Computed properties of CaZnGa3 (I-4m2)

This crystal was modelled from CaMgGa3 (I-4m2; itself a constructed crystal) by replacing Mg by Zn.

How was it computed?
We optimised the atoms and lattice with plane-wave r2SCAN, keeping the symmetry. For comparison we relaxed it with PBEsol.

Computing times, on virtual CPUs of a shared AMD EPYC server
Method | k-points | One run
r2SCAN | 9×9×9 | 50 s on 1 CPU
PBEsol | 9×9×9 | 35 s on 1 CPU
r2SCAN+SOC | 9×9×9 | 2.2 min on 1 CPU
HSE06 | 7×7×7 | 49 s on 4 CPUs
One run is the wall time to compute the 5-atom cell from scratch, at fixed geometry with those k-points, plus any analysis of its bands, orbitals and charges, which differs between methods.

The plasma energy is the unscreened one, from the bands' slopes on the Fermi surface, which was sampled on a fine grid of its own, and not on the k-mesh. It is not the plasmon's energy, which is shifted by transitions between bands. Among metals that have been measured, Drude fits to optical data mostly come within 10% of such values for simple and noble metals. They are up to about 40% lower for transition metals and their compounds, and lower still for strongly correlated ones. The mean over directions is a root mean square, and can be far from the value in any one direction: here the values in the basal plane and along c differ by a factor of up to 1.7. The resistivity is only the part that phonons cause in a perfect, ordered crystal, by the Boltzmann equation with harmonic phonons and no thermal expansion. In tests, half of 74 compounds measured 1.1 to 2 times r2SCAN's value, or 1.2 to 2.1 times PBEsol's, in part from their defects. A quarter measured more, carbides often several times as much, and a few about a third less than was computed. The mean over directions is the inverse of the mean conductivity, and is near a polycrystal's value.

Where are the atoms?
{"space_group": "I-4m2 (No. 119)", "abc_angstrom": [4.181, 4.181, 10.904], "angles": [90, 90, 90], "sites": [["Zn", "2c", 0, 0.5, 0.25], ["Ca", "2a", 0, 0, 0], ["Ga", "2d", 0.5, 0, 0.25], ["Ga", "4e", 0, 0, 0.3872]]}

What does the calculation predict?
Method | Formation energy (eV/atom) | Volume per atom (Å³) | Resistivity from phonons at 300 K (mean over directions), in μΩ cm | Drude plasma energy (mean over directions), in eV
r2SCAN | −0.437 | 19.06 | 13.4 | 5.22
PBEsol | −0.401 | 18.73 | 13.1 | 5.05

It has no band gap in r2SCAN. It has none in HSE06 either.

What is known of its stability?
At 0 K, r2SCAN finds no imaginary vibration in a supercell of 135 atoms.